Relaxed structures from a DFT study of these cases:
- the reaction O-H* + HfCl4 → O-HfCl3* + HCl on amorphous HfO2 with 6.7 OH per nm²
- the reaction HfCl4 → HfCl3* + Cl* on amorphous HfO2 with 6.7 OH per nm²
- HfCl4 adsorbed on amorphous HfO2 with 6.7 OH per nm²

They can include metastable forms and reference structures, such as a clean host or a free molecule. Learned potentials proposed many of the starting structures, and made any amorphous part.

A slab (Cl4H14Hf29O63), relaxed in r2SCAN+rVV10 with the first 49 atoms held:
110
Lattice="11.0452 0 0 -0.3012 10.8186 0 0 0 32.5" pbc="T T F"
H 3.936 6.808 6
O 4.146 7.474 6.655
H 0.503 1.544 7.021
H 2.618 3.776 7.006
O 1.034 0.885 7.479
O 1.971 3.436 7.627
H 6.892 8.544 7.691
O 1.544 9.102 7.87
O 9.528 8.735 8.066
Hf 3.057 7.979 8.209
H 4.377 10.627 8.22
O 2.018 6.307 8.3
O 4.565 9.685 8.312
O 6.901 8.256 8.61
Hf -0.088 9.996 8.558
O 10.165 4.413 8.75
Hf 2.333 1.742 8.914
O 4.261 1.958 8.916
Hf 1.026 4.792 8.981
H 6.879 6.044 8.958
O 9.872 0.572 9.287
O 6.962 5.309 9.578
O 7.57 2.533 9.751
Hf 8.725 8.243 9.782
O 1.72 0.124 9.932
Hf 5.617 9.168 10.042
O 1.548 3.061 10.13
Hf 8.717 4.309 10.109
O 3.958 7.954 10.117
Hf 5.618 2.347 10.356
O 9.403 6.454 10.39
O 10.53 9.066 10.431
O 5.564 0.263 10.567
Hf 8.797 1.012 10.78
O 7.66 9.826 10.836
O 0.983 5.385 10.872
O 5.046 4.194 10.951
O 6.887 7.56 10.973
O 9.74 2.813 11.216
Hf 6.206 5.764 11.69
O 1.466 8.172 11.661
Hf 0.732 10.249 11.7
Hf -0.152 6.857 11.828
Hf 0.517 3.438 11.92
O 7.726 4.499 11.956
O 4.279 2.08 12.061
O 6.846 1.814 12.203
Hf 3.387 7.977 12.179
O 5.192 9.052 12.168
O 9.951 0.17 12.264
O 0.977 1.476 12.333
O 4.178 6.118 12.329
Hf 5.164 0.306 12.644
O 10.291 5.037 12.582
O 2.799 10.18 12.554
Hf 4.016 4.006 12.753
O 9.4 8.114 12.795
Hf 7.381 8.684 12.766
O 2.083 3.86 13.161
O 6.78 6.848 13.49
O 6.69 10.447 13.516
Hf 7.475 3.121 13.606
O 5.765 4.242 13.588
O 0.45 9.913 13.726
O 0.403 6.867 13.892
Hf 10.781 1.063 13.983
O -0.084 3.151 14.213
O 3.032 8.12 14.247
O 8.849 1.726 14.282
O 4.427 0.185 14.534
Hf 10.224 5.152 14.565
Hf 10.156 8.609 14.75
O 8.274 4.703 14.781
Hf 2.252 10.099 14.761
H 5.774 4.853 14.861
O 7.905 8.744 14.894
O 6.517 1.863 15.033
O 3.197 5.209 14.976
O 1.565 1.231 15.062
Hf 7.909 0.143 15.169
Hf 1.839 3.323 15.159
O 3.88 2.889 15.313
Hf 7.436 6.64 15.414
Hf 1.919 6.815 15.36
O 9.614 10.52 15.38
O 9.474 6.844 15.538
O 0.748 5.049 15.799
O 5.853 5.286 15.794
O 0.99 8.622 15.844
Hf 4.918 1.364 16.106
H 5.723 8.503 16.52
Hf 4.161 4.698 16.729
O 3.145 10.683 16.688
O 6.599 0.07 16.807
O 6.153 7.682 16.792
O 2.973 6.466 17.136
O 2.369 3.601 17.238
H 2.735 10.493 17.537
O 5.115 2.902 17.579
H 6.478 10.383 17.622
H 1.695 4.131 17.681
H 3.158 7.041 17.896
Cl 8.071 5.827 17.966
H 5.912 3.034 18.102
O 5.014 5.556 18.51
Hf 6.246 7.28 18.882
Cl 4.229 8.606 19.119
Cl 7.683 9.217 19.113
H 5.047 5.002 19.299
Cl 6.484 6.441 21.082

A slab (Cl4H14Hf29O63), relaxed in r2SCAN+rVV10 with the first 49 atoms held:
110
Lattice="11.0452 0 0 -0.3012 10.8186 0 0 0 32.5" pbc="T T F"
H 3.936 6.808 6
O 4.146 7.474 6.655
H 0.503 1.544 7.021
H 2.618 3.776 7.006
O 1.034 0.885 7.479
O 1.971 3.436 7.627
H 6.892 8.544 7.691
O 1.544 9.102 7.87
O 9.528 8.735 8.066
Hf 3.057 7.979 8.209
H 4.377 10.627 8.22
O 2.018 6.307 8.3
O 4.565 9.685 8.312
O 6.901 8.256 8.61
Hf -0.088 9.996 8.558
O 10.165 4.413 8.75
Hf 2.333 1.742 8.914
O 4.261 1.958 8.916
Hf 1.026 4.792 8.981
H 6.879 6.044 8.958
O 9.872 0.572 9.287
O 6.962 5.309 9.578
O 7.57 2.533 9.751
Hf 8.725 8.243 9.782
O 1.72 0.124 9.932
Hf 5.617 9.168 10.042
O 1.548 3.061 10.13
Hf 8.717 4.309 10.109
O 3.958 7.954 10.117
Hf 5.618 2.347 10.356
O 9.403 6.454 10.39
O 10.53 9.066 10.431
O 5.564 0.263 10.567
Hf 8.797 1.012 10.78
O 7.66 9.826 10.836
O 0.983 5.385 10.872
O 5.046 4.194 10.951
O 6.887 7.56 10.973
O 9.74 2.813 11.216
Hf 6.206 5.764 11.69
O 1.466 8.172 11.661
Hf 0.732 10.249 11.7
Hf -0.152 6.857 11.828
Hf 0.517 3.438 11.92
O 7.726 4.499 11.956
O 4.279 2.08 12.061
O 6.846 1.814 12.203
Hf 3.387 7.977 12.179
O 5.192 9.052 12.168
O 9.964 0.154 12.235
O 0.981 1.472 12.32
O 4.183 6.112 12.333
O 2.82 10.17 12.545
O 10.291 5.036 12.587
Hf 5.145 0.299 12.655
Hf 7.381 8.708 12.75
Hf 4.011 4.005 12.757
O 9.406 8.092 12.787
O 2.085 3.812 13.163
O 6.757 6.88 13.473
O 6.669 10.442 13.545
Hf 7.459 3.108 13.639
O 5.744 4.191 13.653
O 0.473 9.889 13.705
O 0.399 6.859 13.892
Hf 10.77 1.061 13.951
O 8.83 1.703 14.243
O 10.944 3.148 14.217
O 3.06 8.123 14.255
O 4.379 0.298 14.535
Hf 10.218 5.136 14.569
Hf 10.179 8.582 14.731
Hf 2.249 10.124 14.743
O 8.26 4.706 14.804
H 5.779 4.969 14.869
O 3.206 5.176 14.917
O 7.946 8.731 14.855
O 1.538 1.225 15.051
Hf 7.943 0.12 15.217
Hf 1.838 3.291 15.168
O 6.606 1.79 15.295
Hf 1.921 6.812 15.339
O 9.662 10.495 15.264
O 3.865 2.843 15.393
Hf 7.458 6.719 15.39
O 9.486 6.821 15.614
H 5.347 9.585 15.651
O 0.758 5.049 15.782
O 5.827 5.464 15.772
O 0.992 8.59 15.836
Hf 4.915 1.318 16.267
O 5.845 10.119 16.286
Hf 4.15 4.694 16.66
O 3.057 10.627 16.657
O 2.965 6.421 17.129
O 6.743 7.571 17.132
O 2.343 3.652 17.246
O 5.16 3.068 17.474
H 2.686 10.388 17.512
H 1.67 4.219 17.639
H 3.21 7.089 17.797
Cl 8.247 10.727 17.771
H 5.948 6.25 17.975
Hf 6.338 9.133 18.201
H 5.658 3.082 18.295
O 5.317 5.599 18.388
Cl 5.489 0.602 18.793
H 4.87 6.135 19.062
Cl 4.151 8.381 19.065
Cl 7.445 8.533 20.189

A slab (Cl4H14Hf29O63), relaxed in r2SCAN+rVV10 with the first 49 atoms held:
110
Lattice="11.0452 0 0 -0.3012 10.8186 0 0 0 32.5" pbc="T T F"
H 3.936 6.808 6
O 4.146 7.474 6.655
H 0.503 1.544 7.021
H 2.618 3.776 7.006
O 1.034 0.885 7.479
O 1.971 3.436 7.627
H 6.892 8.544 7.691
O 1.544 9.102 7.87
O 9.528 8.735 8.066
Hf 3.057 7.979 8.209
H 4.377 10.627 8.22
O 2.018 6.307 8.3
O 4.565 9.685 8.312
O 6.901 8.256 8.61
Hf -0.088 9.996 8.558
O 10.165 4.413 8.75
Hf 2.333 1.742 8.914
O 4.261 1.958 8.916
Hf 1.026 4.792 8.981
H 6.879 6.044 8.958
O 9.872 0.572 9.287
O 6.962 5.309 9.578
O 7.57 2.533 9.751
Hf 8.725 8.243 9.782
O 1.72 0.124 9.932
Hf 5.617 9.168 10.042
O 1.548 3.061 10.13
Hf 8.717 4.309 10.109
O 3.958 7.954 10.117
Hf 5.618 2.347 10.356
O 9.403 6.454 10.39
O 10.53 9.066 10.431
O 5.564 0.263 10.567
Hf 8.797 1.012 10.78
O 7.66 9.826 10.836
O 0.983 5.385 10.872
O 5.046 4.194 10.951
O 6.887 7.56 10.973
O 9.74 2.813 11.216
Hf 6.206 5.764 11.69
O 1.466 8.172 11.661
Hf 0.732 10.249 11.7
Hf -0.152 6.857 11.828
Hf 0.517 3.438 11.92
O 7.726 4.499 11.956
O 4.279 2.08 12.061
O 6.846 1.814 12.203
Hf 3.387 7.977 12.179
O 5.192 9.052 12.168
O 9.965 0.154 12.234
O 0.982 1.472 12.32
O 4.183 6.113 12.333
O 2.82 10.17 12.545
O 10.291 5.037 12.588
Hf 5.146 0.299 12.654
Hf 7.381 8.708 12.75
Hf 4.012 4.005 12.758
O 9.406 8.092 12.787
O 2.085 3.814 13.162
O 6.758 6.88 13.474
O 6.67 10.442 13.545
Hf 7.46 3.108 13.638
O 5.746 4.194 13.652
O 0.473 9.889 13.705
O 0.399 6.859 13.892
Hf 10.771 1.061 13.95
O 8.831 1.703 14.242
O 10.945 3.148 14.216
O 3.059 8.123 14.255
O 4.38 0.296 14.535
Hf 10.218 5.136 14.57
Hf 10.18 8.582 14.731
Hf 2.25 10.124 14.742
O 8.26 4.706 14.805
H 5.78 4.972 14.866
O 3.206 5.178 14.915
O 7.947 8.731 14.856
O 1.538 1.225 15.05
Hf 7.944 0.121 15.217
Hf 1.839 3.29 15.165
O 6.607 1.791 15.292
Hf 1.921 6.811 15.34
O 9.662 10.495 15.264
O 3.867 2.845 15.385
Hf 7.458 6.721 15.391
O 9.486 6.822 15.615
H 5.347 9.586 15.649
O 0.759 5.047 15.782
O 5.826 5.467 15.768
O 0.992 8.59 15.836
Hf 4.915 1.319 16.264
O 5.845 10.12 16.285
Hf 4.152 4.696 16.657
O 3.054 10.634 16.657
O 2.964 6.42 17.13
O 6.742 7.572 17.133
O 2.349 3.643 17.242
O 5.163 3.071 17.468
H 2.667 10.419 17.51
H 1.672 4.197 17.648
H 3.212 7.089 17.796
Cl 8.246 10.73 17.771
H 5.949 6.258 17.971
Hf 6.335 9.136 18.201
H 5.665 3.086 18.286
O 5.321 5.601 18.383
Cl 5.488 0.606 18.79
H 4.877 6.129 19.065
Cl 4.149 8.384 19.062
Cl 7.441 8.538 20.19

A slab (Cl4H14Hf29O63), relaxed in r2SCAN+rVV10 with the first 49 atoms held:
110
Lattice="11.0452 0 0 -0.3012 10.8186 0 0 0 32.5" pbc="T T F"
H 3.936 6.808 6
O 4.146 7.474 6.655
H 0.503 1.544 7.021
H 2.618 3.776 7.006
O 1.034 0.885 7.479
O 1.971 3.436 7.627
H 6.892 8.544 7.691
O 1.544 9.102 7.87
O 9.528 8.735 8.066
Hf 3.057 7.979 8.209
H 4.377 10.627 8.22
O 2.018 6.307 8.3
O 4.565 9.685 8.312
O 6.901 8.256 8.61
Hf -0.088 9.996 8.558
O 10.165 4.413 8.75
Hf 2.333 1.742 8.914
O 4.261 1.958 8.916
Hf 1.026 4.792 8.981
H 6.879 6.044 8.958
O 9.872 0.572 9.287
O 6.962 5.309 9.578
O 7.57 2.533 9.751
Hf 8.725 8.243 9.782
O 1.72 0.124 9.932
Hf 5.617 9.168 10.042
O 1.548 3.061 10.13
Hf 8.717 4.309 10.109
O 3.958 7.954 10.117
Hf 5.618 2.347 10.356
O 9.403 6.454 10.39
O 10.53 9.066 10.431
O 5.564 0.263 10.567
Hf 8.797 1.012 10.78
O 7.66 9.826 10.836
O 0.983 5.385 10.872
O 5.046 4.194 10.951
O 6.887 7.56 10.973
O 9.74 2.813 11.216
Hf 6.206 5.764 11.69
O 1.466 8.172 11.661
Hf 0.732 10.249 11.7
Hf -0.152 6.857 11.828
Hf 0.517 3.438 11.92
O 7.726 4.499 11.956
O 4.279 2.08 12.061
O 6.846 1.814 12.203
Hf 3.387 7.977 12.179
O 5.192 9.052 12.168
O 9.944 0.173 12.271
O 0.971 1.474 12.344
O 4.204 6.132 12.352
Hf 5.155 0.307 12.63
O 10.296 5.04 12.599
O 2.786 10.169 12.552
Hf 7.393 8.7 12.747
Hf 4.066 4.002 12.848
O 9.414 8.127 12.791
O 2.098 3.858 13.138
O 6.846 6.838 13.421
O 6.695 10.465 13.49
Hf 7.449 3.139 13.583
O 5.803 4.306 13.713
O 0.442 9.915 13.734
O 0.398 6.873 13.899
Hf 10.778 1.069 13.993
O -0.06 3.156 14.233
O 8.852 1.741 14.283
O 3.07 8.106 14.267
O 4.43 0.134 14.518
Hf 10.253 5.149 14.582
Hf 10.125 8.596 14.746
O 8.293 4.693 14.78
Hf 2.241 10.1 14.756
O 3.219 5.243 14.876
O 7.874 8.719 14.866
Hf 7.892 0.146 15.149
O 1.583 1.237 15.081
O 6.55 1.877 15.063
O 3.939 2.905 15.092
Hf 1.889 3.34 15.136
H 4.766 7.085 15.072
Hf 7.406 6.556 15.325
Hf 1.901 6.821 15.367
O 9.596 10.507 15.376
O 9.458 6.827 15.544
O 5.324 6.617 15.713
O 0.796 5.06 15.792
O 0.997 8.624 15.84
Hf 4.897 1.371 16.046
H 7.234 4.162 16.515
Hf 4.39 4.812 16.495
O 6.522 0.017 16.742
O 3.118 10.704 16.704
O 6.713 4.935 16.782
O 2.587 3.767 17.129
O 2.972 6.444 17.14
H 6.122 10.024 17.256
O 5.043 2.897 17.418
H 2.528 10.765 17.461
H 1.942 4.346 17.554
H 3.394 7.13 17.665
Cl 7.325 7.726 17.738
H 5.521 2.936 18.266
Cl 9.388 5.025 18.375
O 5.026 5.465 18.502
Hf 7.087 5.45 18.91
H 4.399 5.615 19.215
Cl 6.873 3.244 19.843
Cl 6.917 6.615 20.935

A slab (Cl4H14Hf29O63), relaxed in r2SCAN+rVV10 with the first 49 atoms held:
110
Lattice="11.0452 0 0 -0.3012 10.8186 0 0 0 32.5" pbc="T T F"
H 3.936 6.808 6
O 4.146 7.474 6.655
H 0.503 1.544 7.021
H 2.618 3.776 7.006
O 1.034 0.885 7.479
O 1.971 3.436 7.627
H 6.892 8.544 7.691
O 1.544 9.102 7.87
O 9.528 8.735 8.066
Hf 3.057 7.979 8.209
H 4.377 10.627 8.22
O 2.018 6.307 8.3
O 4.565 9.685 8.312
O 6.901 8.256 8.61
Hf -0.088 9.996 8.558
O 10.165 4.413 8.75
Hf 2.333 1.742 8.914
O 4.261 1.958 8.916
Hf 1.026 4.792 8.981
H 6.879 6.044 8.958
O 9.872 0.572 9.287
O 6.962 5.309 9.578
O 7.57 2.533 9.751
Hf 8.725 8.243 9.782
O 1.72 0.124 9.932
Hf 5.617 9.168 10.042
O 1.548 3.061 10.13
Hf 8.717 4.309 10.109
O 3.958 7.954 10.117
Hf 5.618 2.347 10.356
O 9.403 6.454 10.39
O 10.53 9.066 10.431
O 5.564 0.263 10.567
Hf 8.797 1.012 10.78
O 7.66 9.826 10.836
O 0.983 5.385 10.872
O 5.046 4.194 10.951
O 6.887 7.56 10.973
O 9.74 2.813 11.216
Hf 6.206 5.764 11.69
O 1.466 8.172 11.661
Hf 0.732 10.249 11.7
Hf -0.152 6.857 11.828
Hf 0.517 3.438 11.92
O 7.726 4.499 11.956
O 4.279 2.08 12.061
O 6.846 1.814 12.203
Hf 3.387 7.977 12.179
O 5.192 9.052 12.168
O 9.966 0.17 12.249
O 0.984 1.477 12.333
O 4.155 6.11 12.307
Hf 5.153 0.297 12.641
O 10.336 5.035 12.626
O 2.798 10.193 12.554
Hf 4.009 4.017 12.754
Hf 7.396 8.686 12.755
O 9.399 8.072 12.868
O 2.083 3.846 13.165
O 6.685 6.895 13.422
O 6.714 10.44 13.514
Hf 7.468 3.121 13.586
O 5.764 4.254 13.585
O 0.448 9.89 13.736
Hf 10.8 1.072 13.981
O 0.364 6.873 13.967
O 3.047 8.115 14.222
O 8.863 1.754 14.257
O -0.054 3.152 14.259
O 4.462 0.141 14.545
O 8.272 4.827 14.616
Hf 10.288 5.098 14.628
H 5.681 5.029 14.768
Hf 2.262 10.098 14.762
Hf 10.207 8.608 14.859
O 7.909 8.671 14.926
O 3.257 5.188 14.96
O 1.589 1.218 15.061
O 6.555 1.86 15.054
Hf 7.919 0.159 15.157
Hf 1.905 3.333 15.186
O 3.921 2.862 15.309
Hf 7.476 6.596 15.277
O 9.612 10.535 15.312
Hf 1.998 6.794 15.373
O 5.808 5.48 15.69
O 0.868 5.065 15.778
O 9.545 6.775 15.83
O 1.052 8.633 15.852
Hf 4.935 1.344 16.103
O 3.137 10.704 16.717
O 6.607 0.033 16.795
Hf 4.265 4.697 16.784
O 3.182 6.541 17.073
O 2.449 3.649 17.261
O 7.367 6.763 17.343
Cl 9.389 4.15 17.362
H 6.277 10.089 17.382
H 2.551 10.713 17.48
O 5.19 2.87 17.558
H 1.769 4.165 17.722
H 6.577 6.36 17.819
Cl 9.514 8.981 17.922
Hf 9.34 6.558 18.04
H 3.123 6.928 17.95
H 5.932 2.973 18.159
O 5.245 5.538 18.365
Cl 0.598 6.4 18.743
H 5.55 5.156 19.191
Cl 8.371 6.178 20.158

A slab (Cl4H14Hf29O63), relaxed in r2SCAN+rVV10 with the first 49 atoms held:
110
Lattice="11.0452 0 0 -0.3012 10.8186 0 0 0 32.5" pbc="T T F"
H 3.936 6.808 6
O 4.146 7.474 6.655
H 0.503 1.544 7.021
H 2.618 3.776 7.006
O 1.034 0.885 7.479
O 1.971 3.436 7.627
H 6.892 8.544 7.691
O 1.544 9.102 7.87
O 9.528 8.735 8.066
Hf 3.057 7.979 8.209
H 4.377 10.627 8.22
O 2.018 6.307 8.3
O 4.565 9.685 8.312
O 6.901 8.256 8.61
Hf -0.088 9.996 8.558
O 10.165 4.413 8.75
Hf 2.333 1.742 8.914
O 4.261 1.958 8.916
Hf 1.026 4.792 8.981
H 6.879 6.044 8.958
O 9.872 0.572 9.287
O 6.962 5.309 9.578
O 7.57 2.533 9.751
Hf 8.725 8.243 9.782
O 1.72 0.124 9.932
Hf 5.617 9.168 10.042
O 1.548 3.061 10.13
Hf 8.717 4.309 10.109
O 3.958 7.954 10.117
Hf 5.618 2.347 10.356
O 9.403 6.454 10.39
O 10.53 9.066 10.431
O 5.564 0.263 10.567
Hf 8.797 1.012 10.78
O 7.66 9.826 10.836
O 0.983 5.385 10.872
O 5.046 4.194 10.951
O 6.887 7.56 10.973
O 9.74 2.813 11.216
Hf 6.206 5.764 11.69
O 1.466 8.172 11.661
Hf 0.732 10.249 11.7
Hf -0.152 6.857 11.828
Hf 0.517 3.438 11.92
O 7.726 4.499 11.956
O 4.279 2.08 12.061
O 6.846 1.814 12.203
Hf 3.387 7.977 12.179
O 5.192 9.052 12.168
O 9.965 0.169 12.25
O 0.983 1.477 12.333
O 4.155 6.11 12.307
Hf 5.151 0.296 12.641
O 10.337 5.035 12.626
O 2.798 10.193 12.554
Hf 4.007 4.019 12.751
Hf 7.396 8.686 12.756
O 9.398 8.07 12.868
O 2.084 3.841 13.167
O 6.684 6.895 13.422
O 6.713 10.441 13.515
Hf 7.466 3.121 13.587
O 5.76 4.251 13.587
O 0.448 9.89 13.736
Hf 10.801 1.073 13.981
O 0.363 6.873 13.966
O 3.048 8.114 14.221
O 8.862 1.754 14.256
O -0.054 3.152 14.262
O 4.46 0.145 14.546
O 8.271 4.828 14.616
Hf 10.287 5.097 14.628
H 5.676 5.032 14.771
Hf 2.262 10.098 14.763
Hf 10.207 8.608 14.857
O 7.909 8.67 14.925
O 3.255 5.183 14.96
O 1.59 1.217 15.061
O 6.554 1.859 15.056
Hf 7.92 0.16 15.157
Hf 1.905 3.335 15.19
O 3.921 2.862 15.329
Hf 7.475 6.596 15.277
O 9.613 10.534 15.311
Hf 1.999 6.795 15.374
O 5.806 5.481 15.692
O 0.867 5.067 15.778
O 9.544 6.776 15.83
O 1.052 8.633 15.852
Hf 4.937 1.34 16.109
O 3.139 10.699 16.719
O 6.612 0.031 16.797
Hf 4.265 4.689 16.785
O 3.188 6.54 17.07
O 2.442 3.656 17.267
O 7.367 6.761 17.344
Cl 9.393 4.151 17.363
H 6.288 10.088 17.386
H 2.555 10.702 17.484
O 5.191 2.863 17.567
H 1.764 4.175 17.727
H 6.58 6.359 17.821
H 3.137 6.927 17.948
Cl 9.513 8.983 17.924
Hf 9.342 6.56 18.039
H 5.926 2.962 18.178
O 5.24 5.531 18.37
Cl 0.602 6.409 18.739
H 5.548 5.145 19.193
Cl 8.378 6.18 20.159

A slab (H14Hf28O63), relaxed in r2SCAN+rVV10 with the first 49 atoms held:
105
Lattice="11.0452 0 0 -0.3012 10.8186 0 0 0 32.5" pbc="T T F"
H 3.936 6.808 6
O 4.146 7.474 6.655
H 0.503 1.544 7.021
H 2.618 3.776 7.006
O 1.034 0.885 7.479
O 1.971 3.436 7.627
H 6.892 8.544 7.691
O 1.544 9.102 7.87
O 9.528 8.735 8.066
Hf 3.057 7.979 8.209
H 4.377 10.627 8.22
O 2.018 6.307 8.3
O 4.565 9.685 8.312
O 6.901 8.256 8.61
Hf -0.088 9.996 8.558
O 10.165 4.413 8.75
Hf 2.333 1.742 8.914
O 4.261 1.958 8.916
Hf 1.026 4.792 8.981
H 6.879 6.044 8.958
O 9.872 0.572 9.287
O 6.962 5.309 9.578
O 7.57 2.533 9.751
Hf 8.725 8.243 9.782
O 1.72 0.124 9.932
Hf 5.617 9.168 10.042
O 1.548 3.061 10.13
Hf 8.717 4.309 10.109
O 3.958 7.954 10.117
Hf 5.618 2.347 10.356
O 9.403 6.454 10.39
O 10.53 9.066 10.431
O 5.564 0.263 10.567
Hf 8.797 1.012 10.78
O 7.66 9.826 10.836
O 0.983 5.385 10.872
O 5.046 4.194 10.951
O 6.887 7.56 10.973
O 9.74 2.813 11.216
Hf 6.206 5.764 11.69
O 1.466 8.172 11.661
Hf 0.732 10.249 11.7
Hf -0.152 6.857 11.828
Hf 0.517 3.438 11.92
O 7.726 4.499 11.956
O 4.279 2.08 12.061
O 6.846 1.814 12.203
Hf 3.387 7.977 12.179
O 5.192 9.052 12.168
O 9.969 0.186 12.257
O 0.995 1.497 12.366
O 4.191 6.141 12.354
Hf 5.14 0.305 12.635
O 10.296 5.046 12.596
O 2.777 10.195 12.557
Hf 7.384 8.7 12.747
O 9.395 8.123 12.814
Hf 4.069 3.975 12.866
O 2.078 4.024 13.161
O 6.812 6.838 13.408
O 6.712 10.47 13.468
Hf 7.449 3.151 13.573
O 5.825 4.356 13.666
O 0.429 9.915 13.737
O 0.367 6.887 13.923
Hf 10.777 1.074 14.002
O -0.045 3.167 14.237
O 8.851 1.742 14.292
O 3.048 8.134 14.26
O 4.471 0.041 14.544
Hf 10.272 5.151 14.578
O 3.868 2.773 14.802
O 8.327 4.676 14.754
Hf 10.114 8.588 14.769
Hf 2.23 10.105 14.766
O 7.837 8.706 14.911
O 6.532 1.892 15.025
Hf 7.867 0.149 15.14
O 1.547 1.237 15.113
Hf 1.924 3.353 15.129
O 3.318 5.303 15.072
Hf 7.373 6.491 15.263
Hf 1.925 6.818 15.355
O 9.573 10.5 15.379
H 4.874 7.561 15.463
O 9.4 6.814 15.613
O 0.803 5.065 15.814
O 0.976 8.634 15.849
Hf 4.848 1.461 15.953
O 5.441 7.002 16.014
O 6.473 0.04 16.717
O 6.584 5.088 16.655
O 3.09 10.805 16.716
H 6.987 4.222 16.764
Hf 4.448 5.118 16.801
O 2.655 3.693 17.114
H 5.917 10.01 17.094
O 2.9 6.68 17.183
O 5.138 3.005 17.339
H 2.729 0.181 17.387
H 1.973 4.19 17.58
H 3.016 7.343 17.865
H 4.979 3.049 18.287
O 4.578 5.314 18.769
H 3.911 5.621 19.381

A slab (Cl3H13Hf29O63), relaxed in r2SCAN+rVV10 with the first 49 atoms held:
108
Lattice="11.0452 0 0 -0.3012 10.8186 0 0 0 32.5" pbc="T T F"
H 3.936 6.808 6
O 4.146 7.474 6.655
H 0.503 1.544 7.021
H 2.618 3.776 7.006
O 1.034 0.885 7.479
O 1.971 3.436 7.627
H 6.892 8.544 7.691
O 1.544 9.102 7.87
O 9.528 8.735 8.066
Hf 3.057 7.979 8.209
H 4.377 10.627 8.22
O 2.018 6.307 8.3
O 4.565 9.685 8.312
O 6.901 8.256 8.61
Hf -0.088 9.996 8.558
O 10.165 4.413 8.75
Hf 2.333 1.742 8.914
O 4.261 1.958 8.916
Hf 1.026 4.792 8.981
H 6.879 6.044 8.958
O 9.872 0.572 9.287
O 6.962 5.309 9.578
O 7.57 2.533 9.751
Hf 8.725 8.243 9.782
O 1.72 0.124 9.932
Hf 5.617 9.168 10.042
O 1.548 3.061 10.13
Hf 8.717 4.309 10.109
O 3.958 7.954 10.117
Hf 5.618 2.347 10.356
O 9.403 6.454 10.39
O 10.53 9.066 10.431
O 5.564 0.263 10.567
Hf 8.797 1.012 10.78
O 7.66 9.826 10.836
O 0.983 5.385 10.872
O 5.046 4.194 10.951
O 6.887 7.56 10.973
O 9.74 2.813 11.216
Hf 6.206 5.764 11.69
O 1.466 8.172 11.661
Hf 0.732 10.249 11.7
Hf -0.152 6.857 11.828
Hf 0.517 3.438 11.92
O 7.726 4.499 11.956
O 4.279 2.08 12.061
O 6.846 1.814 12.203
Hf 3.387 7.977 12.179
O 5.192 9.052 12.168
O 9.951 0.159 12.265
O 0.974 1.473 12.335
O 4.175 6.113 12.329
Hf 5.157 0.302 12.637
O 10.3 5.035 12.593
O 2.801 10.171 12.551
Hf 4.018 4.008 12.755
O 9.414 8.097 12.784
Hf 7.387 8.691 12.751
O 2.088 3.834 13.161
O 6.767 6.871 13.482
O 6.681 10.451 13.504
Hf 7.467 3.126 13.621
O 5.753 4.247 13.628
O 0.457 9.907 13.728
O 0.403 6.866 13.904
Hf 10.782 1.06 13.987
O -0.083 3.149 14.229
O 3.032 8.106 14.244
O 8.851 1.723 14.259
O 4.407 0.217 14.522
Hf 10.223 5.15 14.578
Hf 10.165 8.603 14.741
O 8.271 4.712 14.773
O 7.955 8.76 14.829
Hf 2.257 10.092 14.761
H 5.739 4.965 14.88
O 3.187 5.168 14.975
Hf 7.915 0.129 15.149
O 1.569 1.222 15.069
O 6.555 1.86 15.092
Hf 1.837 3.313 15.163
O 3.882 2.866 15.361
Hf 7.46 6.684 15.404
Hf 1.927 6.807 15.368
O 9.631 10.521 15.388
O 9.487 6.845 15.59
O 0.752 5.051 15.808
O 5.802 5.42 15.809
O 1.006 8.612 15.853
Hf 4.945 1.315 16.125
Hf 4.159 4.627 16.714
O 3.16 10.637 16.696
O 6.252 10.735 16.73
O 6.721 7.723 16.997
O 3.003 6.437 17.149
H 6.127 9.842 17.092
O 2.336 3.618 17.257
H 2.716 10.466 17.531
O 5.118 2.861 17.566
H 1.655 4.179 17.645
H 3.266 7.086 17.825
Cl 8.011 5.136 18.049
H 5.758 3.038 18.262
O 5.004 5.381 18.615
Hf 6.454 6.924 18.675
H 4.284 5.611 19.217
Cl 4.475 8.282 19.276
Cl 7.808 7.867 20.349
